Relaxed structures from a DFT study of interstitial Ta at the 90° Shockley partial in Si (Fd-3m)

They can include metastable forms and reference structures, such as a clean host or a free molecule. Learned potentials proposed many of the starting structures, and made any amorphous part.

The defect in the dipole's cell (Si576Ta, charge +1), relaxed in r2SCAN:
577
Lattice="18.8602 -18.9094 0.0129 21.0645 18.9094 -0.0214 0 0 15.3992" pbc="T T T"
Si 19.646 -16.151 0.018
Si 21.833 -15.349 0.019
Si 15.079 -12.997 0.015
Si 21.742 -12.991 0.014
Si 17.299 -12.204 0.017
Si 23.926 -12.161 0.013
Si 10.564 -9.845 0.018
Si 17.262 -9.841 0.013
Si 23.901 -9.819 0.009
Si 19.488 -9.06 0.013
Si 19.509 -6.702 0.013
Si 26.13 -6.697 0.001
Si 8.26 -5.882 0.01
Si 15.066 -5.9 0.006
Si 21.739 -5.923 0.012
Si 28.342 -5.93 0.021
Si 21.82 -3.568 0.013
Si 28.394 -3.585 0.029
Si 15.151 -3.536 0.005
Si 3.68 -2.758 0.02
Si 17.42 -2.771 0.006
Si 24.079 -2.845 0.011
Si 17.686 -0.421 0.014
Si 1.085 0.395 0.029
Si 20.172 2.725 0.003
Si 34.034 2.705 0.012
Si 7.339 2.791 0.002
Si 13.736 2.894 0.017
Si 36.239 3.549 0.004
Si 15.945 3.605 0.009
Si 22.371 3.576 0.008
Si 16.012 5.94 0.01
Si 22.615 5.92 0
Si 29.402 5.881 0.028
Si 18.222 6.711 0.003
Si 24.861 6.684 0.003
Si 31.649 6.671 0.001
Si 11.643 9.065 -0.01
Si 18.248 9.058 0.005
Si 24.894 9.05 0.002
Si 13.849 9.827 0.025
Si 27.132 9.83 0.014
Si 20.455 9.851 -0.002
Si 20.423 12.206 -0.004
Si 27.104 12.206 0.001
Si 16.022 12.941 -0.012
Si 22.632 12.994 -0.006
Si 22.538 15.353 -0.008
Si 18.108 16.133 -0.011
Si 3.349 -0.399 0.081
Si 7.627 0.428 0.072
Si 29.535 3.504 0.078
Si 13.828 12.16 0.057
Si 30.606 -2.853 0.154
Si 13.338 0.613 0.264
Si 31.149 -0.61 0.657
Si 11.126 0.618 1.257
Si 33.351 -0.604 1.66
Si 11.712 -3.425 1.808
Si 10.574 2.87 1.761
Si 26.015 3.489 1.838
Si 16.334 -16.147 1.943
Si 18.533 -15.346 1.944
Si 18.428 -12.99 1.94
Si 25.026 -12.959 1.923
Si 13.911 -12.252 1.941
Si 20.635 -12.2 1.938
Si 13.897 -9.861 1.932
Si 20.599 -9.844 1.935
Si 27.188 -9.818 1.907
Si 16.135 -9.066 1.941
Si 29.406 -9.092 1.926
Si 9.437 -9.038 1.944
Si 22.807 -9.046 1.936
Si 29.402 -6.772 1.933
Si 16.159 -6.692 1.943
Si 22.834 -6.696 1.937
Si 9.434 -6.634 1.931
Si 18.404 -5.921 1.94
Si 25.051 -5.919 1.931
Si 11.685 -5.823 1.871
Si 18.492 -3.56 1.942
Si 4.833 -3.534 1.949
Si 33.753 -2.895 1.929
Si 20.739 -2.778 1.935
Si 27.365 -2.771 1.944
Si 14.046 -2.704 1.912
Si 20.939 -0.427 1.917
Si 27.63 -0.406 1.862
Si 23.17 0.345 1.929
Si 37.715 0.402 1.915
Si 23.441 2.71 1.938
Si 4.078 2.76 1.934
Si 16.943 2.752 1.945
Si 32.779 3.394 1.943
Si 19.165 3.546 1.944
Si 6.228 3.609 1.905
Si 12.707 3.732 1.923
Si 32.737 5.808 1.926
Si 19.292 5.9 1.929
Si 26 5.863 1.896
Si 12.733 6.039 1.931
Si 14.948 6.74 1.935
Si 21.516 6.701 1.927
Si 8.343 6.769 1.862
Si 28.271 9.035 1.938
Si 14.953 9.068 1.946
Si 21.556 9.062 1.926
Si 17.153 9.848 1.929
Si 23.783 9.846 1.926
Si 17.118 12.191 1.927
Si 23.757 12.211 1.923
Si 19.31 12.988 1.922
Si 25.98 13.009 1.927
Si 19.213 15.338 1.914
Si 21.399 16.141 1.916
Si 21.085 18.5 1.926
Si 31.595 -6.009 2.021
Si 25.155 -3.566 1.953
Si 7.056 -2.706 1.957
Si 14.51 -0.376 2.014
Si 4.48 0.413 2.001
Si 16.724 0.398 1.97
Si 28.262 6.637 1.964
Si 31.579 -3.684 2.09
Si 6.791 -0.339 2.107
Si 30.451 2.635 2.077
Si 29.835 0.334 2.329
Si 11.224 -0.341 3.464
Si 34.26 0.336 3.678
Si 26.504 0.37 3.747
Si 9.466 3.686 3.697
Si 26.091 -9.072 3.841
Si 12.779 -9.032 3.848
Si 12.789 -6.633 3.826
Si 10.653 -2.648 3.755
Si 24.289 -0.408 3.83
Si 36.571 -0.418 3.784
Si 1.105 0.403 3.846
Si 26.993 2.69 3.848
Si 34.013 2.703 3.84
Si 13.673 2.784 3.832
Si 36.231 3.534 3.841
Si 22.64 5.931 3.845
Si 9.45 6.01 3.765
Si 24.895 6.678 3.834
Si 24.919 9.057 3.839
Si 20.414 12.194 3.848
Si 27.147 12.255 3.847
Si 22.622 12.983 3.846
Si 22.52 15.34 3.841
Si 18.111 16.145 3.838
Si 19.652 -16.148 3.87
Si 21.836 -15.343 3.87
Si 15.074 -13.01 3.861
Si 21.737 -12.993 3.863
Si 17.296 -12.214 3.863
Si 23.929 -12.195 3.858
Si 10.551 -9.869 3.864
Si 23.892 -9.853 3.857
Si 17.266 -9.85 3.861
Si 19.49 -9.063 3.86
Si 19.518 -6.704 3.859
Si 26.095 -6.745 3.855
Si 28.306 -6.032 3.85
Si 15.05 -5.874 3.866
Si 21.743 -5.909 3.858
Si 8.323 -5.802 3.865
Si 28.328 -3.723 3.859
Si 21.84 -3.554 3.854
Si 34.82 -3.611 3.88
Si 15.116 -3.497 3.873
Si 8.307 -3.388 3.855
Si 3.655 -2.767 3.864
Si 17.408 -2.75 3.872
Si 24.067 -2.761 3.854
Si 3.336 -0.407 3.87
Si 17.693 -0.4 3.933
Si 13.418 0.426 3.905
Si 19.958 0.392 3.891
Si 20.266 2.742 3.85
Si 7.294 2.894 3.857
Si 15.887 3.555 3.864
Si 22.518 3.573 3.902
Si 29.364 5.823 3.917
Si 15.99 5.907 3.86
Si 31.616 6.636 3.856
Si 18.206 6.689 3.853
Si 11.642 6.776 3.853
Si 18.237 9.039 3.85
Si 11.638 9.096 3.859
Si 13.857 9.818 3.878
Si 20.445 9.838 3.852
Si 27.156 9.863 3.855
Si 13.842 12.14 3.91
Si 16.021 12.956 3.862
Si 30.465 -2.869 4.024
Si 29.337 3.425 3.985
Si 7.7 0.604 4.124
Si 29.906 -0.619 4.535
Si 9.901 0.609 5.126
Si 27.68 -0.611 5.508
Si 10.441 2.853 5.63
Si 11.704 -3.435 5.74
Si 33.417 -0.432 5.71
Si 37.701 0.393 5.705
Si 8.357 6.75 5.715
Si 21.106 18.507 5.743
Si 16.313 -16.157 5.79
Si 18.518 -15.357 5.794
Si 18.419 -12.999 5.791
Si 25.025 -12.944 5.797
Si 13.947 -12.206 5.784
Si 20.626 -12.209 5.79
Si 20.589 -9.854 5.788
Si 13.918 -9.831 5.771
Si 27.195 -9.827 5.762
Si 22.796 -9.062 5.781
Si 29.399 -9.059 5.793
Si 9.433 -9.047 5.79
Si 16.153 -9.049 5.783
Si 16.179 -6.683 5.779
Si 22.815 -6.716 5.784
Si 29.396 -6.736 5.8
Si 9.433 -6.646 5.787
Si 31.602 -6 5.842
Si 18.423 -5.909 5.783
Si 25.025 -5.945 5.777
Si 11.679 -5.832 5.764
Si 4.818 -3.552 5.78
Si 18.525 -3.551 5.781
Si 25.087 -3.61 5.781
Si 27.294 -2.893 5.765
Si 20.775 -2.756 5.782
Si 33.705 -2.794 5.782
Si 7.025 -2.709 5.771
Si 14.01 -2.697 5.821
Si 21.056 -0.408 5.792
Si 4.317 0.407 5.822
Si 23.297 0.396 5.778
Si 16.949 2.747 5.784
Si 23.623 2.741 5.798
Si 4.081 2.771 5.783
Si 19.187 3.538 5.778
Si 25.89 3.53 5.765
Si 32.869 3.509 5.787
Si 6.236 3.63 5.801
Si 12.652 3.587 5.758
Si 12.701 5.933 5.764
Si 19.296 5.897 5.775
Si 25.982 5.894 5.776
Si 32.791 5.882 5.776
Si 14.915 6.697 5.786
Si 21.523 6.692 5.777
Si 28.237 6.666 5.811
Si 14.937 9.036 5.799
Si 21.558 9.052 5.773
Si 28.262 9.051 5.787
Si 17.145 9.816 5.777
Si 23.786 9.828 5.769
Si 17.122 12.158 5.773
Si 23.753 12.195 5.766
Si 19.307 12.987 5.771
Si 25.973 12.992 5.77
Si 19.218 15.344 5.765
Si 21.406 16.144 5.767
Si 31.58 -3.678 5.896
Si 6.525 -0.375 5.883
Si 16.57 0.406 5.854
Si 30.646 2.678 5.893
Si 14.25 -0.335 5.951
Si 31.233 0.369 6.174
Si 9.809 -0.373 7.309
Si 26.773 0.334 7.53
Si 10.404 -2.681 7.597
Si 24.452 -0.413 7.643
Si 34.519 0.37 7.6
Si 9.46 3.678 7.588
Si 9.441 6.001 7.642
Si 19.649 -16.151 7.718
Si 21.835 -15.348 7.719
Si 15.078 -12.996 7.715
Si 21.742 -12.991 7.714
Si 17.298 -12.202 7.717
Si 23.926 -12.161 7.713
Si 10.553 -9.864 7.717
Si 17.265 -9.838 7.713
Si 23.901 -9.819 7.709
Si 12.788 -9.052 7.698
Si 19.49 -9.054 7.712
Si 26.107 -9.036 7.686
Si 12.813 -6.667 7.675
Si 19.518 -6.694 7.713
Si 26.128 -6.696 7.702
Si 8.259 -5.883 7.71
Si 15.069 -5.898 7.706
Si 21.746 -5.904 7.709
Si 28.339 -5.926 7.721
Si 28.383 -3.581 7.728
Si 34.81 -3.633 7.683
Si 8.182 -3.51 7.699
Si 15.162 -3.532 7.705
Si 21.85 -3.546 7.71
Si 3.68 -2.758 7.72
Si 17.436 -2.759 7.706
Si 24.084 -2.754 7.702
Si 17.73 -0.41 7.714
Si 36.728 -0.412 7.661
Si 1.085 0.395 7.729
Si 19.971 0.394 7.696
Si 20.26 2.742 7.705
Si 27.038 2.693 7.659
Si 34.026 2.706 7.713
Si 7.337 2.791 7.702
Si 13.742 2.895 7.717
Si 29.345 3.434 7.748
Si 22.51 3.544 7.706
Si 36.235 3.549 7.704
Si 15.953 3.606 7.708
Si 29.37 5.83 7.722
Si 16.016 5.941 7.71
Si 22.624 5.902 7.703
Si 31.617 6.645 7.699
Si 11.644 6.746 7.683
Si 18.228 6.708 7.704
Si 24.869 6.677 7.705
Si 24.897 9.044 7.702
Si 11.641 9.069 7.691
Si 18.25 9.055 7.705
Si 13.849 9.827 7.724
Si 20.458 9.85 7.699
Si 27.132 9.828 7.714
Si 20.424 12.205 7.696
Si 27.104 12.204 7.701
Si 16.021 12.941 7.688
Si 22.634 12.99 7.694
Si 22.539 15.35 7.692
Si 18.106 16.133 7.687
Si 3.349 -0.399 7.781
Si 7.627 0.428 7.771
Si 13.827 12.159 7.756
Si 30.598 -2.853 7.855
Si 13.337 0.614 7.964
Si 31.14 -0.61 8.356
Si 11.125 0.619 8.954
Si 33.343 -0.605 9.361
Si 11.714 -3.425 9.505
Si 10.573 2.871 9.459
Si 16.336 -16.147 9.638
Si 18.534 -15.345 9.642
Si 18.429 -12.989 9.638
Si 25.026 -12.958 9.623
Si 13.904 -12.254 9.638
Si 20.635 -12.198 9.637
Si 13.896 -9.862 9.63
Si 20.6 -9.843 9.633
Si 27.188 -9.817 9.607
Si 16.135 -9.064 9.639
Si 29.403 -9.088 9.627
Si 9.435 -9.04 9.643
Si 22.808 -9.043 9.635
Si 29.399 -6.767 9.634
Si 16.165 -6.688 9.641
Si 22.834 -6.693 9.633
Si 9.435 -6.636 9.63
Si 18.412 -5.911 9.638
Si 25.049 -5.908 9.627
Si 11.686 -5.824 9.569
Si 25.14 -3.555 9.628
Si 4.833 -3.536 9.648
Si 18.512 -3.548 9.641
Si 33.752 -2.895 9.626
Si 20.763 -2.757 9.631
Si 14.05 -2.703 9.608
Si 21.038 -0.406 9.615
Si 27.609 -0.421 9.577
Si 23.312 0.383 9.565
Si 37.713 0.401 9.612
Si 23.642 2.728 9.602
Si 4.078 2.76 9.634
Si 16.963 2.753 9.639
Si 32.746 3.387 9.628
Si 19.193 3.543 9.633
Si 25.93 3.493 9.615
Si 6.228 3.609 9.606
Si 12.705 3.733 9.618
Si 32.729 5.802 9.62
Si 19.299 5.899 9.631
Si 25.999 5.868 9.62
Si 12.733 6.041 9.629
Si 14.948 6.741 9.633
Si 21.524 6.699 9.626
Si 8.343 6.77 9.563
Si 28.272 9.03 9.638
Si 14.954 9.068 9.644
Si 21.559 9.059 9.626
Si 17.153 9.848 9.628
Si 23.786 9.84 9.627
Si 17.118 12.191 9.626
Si 23.758 12.207 9.624
Si 19.31 12.988 9.621
Si 25.98 13.007 9.626
Si 19.213 15.338 9.613
Si 21.399 16.141 9.614
Si 21.084 18.5 9.624
Si 31.594 -6.012 9.719
Si 27.356 -2.778 9.656
Si 7.055 -2.706 9.656
Si 14.517 -0.374 9.707
Si 4.48 0.413 9.7
Si 16.734 0.399 9.658
Si 30.399 2.649 9.731
Si 28.26 6.631 9.661
Si 31.58 -3.689 9.784
Si 6.792 -0.34 9.807
Si 29.811 0.345 10.01
Si 11.224 -0.341 11.159
Si 34.26 0.335 11.375
Si 9.467 3.686 11.395
Si 26.091 -9.068 11.54
Si 12.779 -9.031 11.546
Si 26.095 -6.74 11.549
Si 12.79 -6.632 11.524
Si 24.068 -2.757 11.546
Si 10.654 -2.648 11.452
Si 24.294 -0.405 11.526
Si 36.571 -0.418 11.483
Si 1.105 0.403 11.544
Si 26.507 0.378 11.472
Si 34.009 2.703 11.518
Si 13.673 2.783 11.523
Si 36.228 3.533 11.532
Si 22.515 3.567 11.49
Si 9.45 6.01 11.464
Si 18.237 9.04 11.549
Si 24.921 9.057 11.549
Si 20.445 9.839 11.549
Si 20.414 12.195 11.546
Si 27.148 12.254 11.547
Si 22.622 12.984 11.545
Si 22.52 15.34 11.539
Si 18.111 16.145 11.536
Si 19.652 -16.147 11.568
Si 21.836 -15.343 11.57
Si 15.074 -13.011 11.556
Si 21.738 -12.992 11.562
Si 17.296 -12.214 11.56
Si 23.929 -12.194 11.558
Si 10.552 -9.869 11.563
Si 23.892 -9.851 11.556
Si 17.266 -9.85 11.558
Si 19.491 -9.063 11.558
Si 19.519 -6.704 11.557
Si 28.306 -6.027 11.557
Si 15.05 -5.874 11.563
Si 21.744 -5.909 11.556
Si 8.323 -5.802 11.563
Si 28.332 -3.716 11.566
Si 21.841 -3.554 11.553
Si 34.821 -3.612 11.577
Si 15.117 -3.497 11.569
Si 8.307 -3.388 11.554
Si 3.655 -2.767 11.564
Si 17.409 -2.751 11.565
Si 3.336 -0.407 11.569
Si 17.7 -0.401 11.619
Si 13.418 0.426 11.597
Si 19.97 0.386 11.566
Si 20.265 2.737 11.561
Si 27.002 2.695 11.582
Si 7.295 2.893 11.557
Si 15.886 3.556 11.55
Si 29.366 5.823 11.617
Si 15.989 5.907 11.557
Si 22.643 5.928 11.551
Si 31.617 6.637 11.554
Si 18.205 6.689 11.55
Si 24.897 6.679 11.551
Si 11.642 6.776 11.551
Si 11.638 9.096 11.558
Si 13.857 9.817 11.577
Si 27.157 9.863 11.555
Si 13.843 12.14 11.608
Si 16.021 12.956 11.56
Si 30.474 -2.872 11.718
Si 29.337 3.426 11.678
Si 7.701 0.603 11.823
Si 29.934 -0.617 12.209
Si 9.903 0.609 12.825
Si 27.728 -0.587 13.194
Si 10.443 2.852 13.328
Si 11.703 -3.434 13.437
Si 33.425 -0.432 13.412
Si 23.18 0.347 13.434
Si 37.702 0.394 13.402
Si 8.357 6.75 13.414
Si 21.107 18.508 13.441
Si 16.309 -16.156 13.485
Si 18.515 -15.357 13.492
Si 18.418 -12.999 13.489
Si 25.025 -12.944 13.496
Si 13.953 -12.204 13.481
Si 20.626 -12.209 13.488
Si 20.59 -9.853 13.486
Si 13.918 -9.831 13.469
Si 27.196 -9.826 13.46
Si 16.152 -9.053 13.481
Si 22.798 -9.061 13.48
Si 29.4 -9.062 13.493
Si 9.438 -9.041 13.489
Si 16.172 -6.689 13.478
Si 22.817 -6.714 13.481
Si 29.399 -6.739 13.5
Si 9.435 -6.642 13.485
Si 31.604 -6 13.542
Si 18.414 -5.922 13.481
Si 25.029 -5.943 13.476
Si 11.68 -5.83 13.462
Si 4.818 -3.552 13.48
Si 18.505 -3.568 13.481
Si 25.105 -3.604 13.461
Si 27.31 -2.87 13.479
Si 20.75 -2.786 13.48
Si 33.71 -2.795 13.482
Si 7.026 -2.709 13.47
Si 14.008 -2.697 13.517
Si 20.977 -0.444 13.5
Si 4.318 0.407 13.521
Si 16.561 0.404 13.538
Si 16.928 2.746 13.477
Si 23.434 2.717 13.454
Si 4.081 2.772 13.482
Si 19.157 3.539 13.463
Si 25.993 3.54 13.528
Si 32.897 3.515 13.475
Si 6.237 3.63 13.5
Si 12.654 3.586 13.454
Si 12.701 5.931 13.462
Si 19.289 5.898 13.475
Si 25.994 5.896 13.499
Si 32.799 5.886 13.471
Si 14.914 6.697 13.484
Si 21.516 6.694 13.47
Si 28.247 6.675 13.512
Si 14.937 9.036 13.499
Si 21.555 9.054 13.471
Si 28.268 9.058 13.488
Si 17.144 9.817 13.475
Si 23.783 9.834 13.47
Si 17.122 12.158 13.471
Si 23.752 12.199 13.467
Si 19.306 12.987 13.47
Si 25.973 12.993 13.47
Si 19.217 15.344 13.464
Si 21.405 16.145 13.465
Si 31.585 -3.678 13.593
Si 6.525 -0.374 13.583
Si 14.245 -0.336 13.644
Si 30.683 2.679 13.565
Si 31.242 0.369 13.871
Si 9.81 -0.373 15.009
Si 26.955 0.451 15.194
Si 10.405 -2.681 15.296
Si 34.528 0.37 15.299
Si 27.295 2.807 15.329
Si 9.463 3.677 15.287
Si 9.442 6 15.341
Si 12.797 -9.044 15.398
Si 26.108 -9.037 15.385
Si 12.813 -6.663 15.375
Si 34.811 -3.633 15.383
Si 8.183 -3.509 15.398
Si 24.263 -0.52 15.376
Si 36.735 -0.412 15.361
Si 19.907 0.382 15.393
Ta 24.756 1.915 15.364
Si 11.645 6.743 15.382
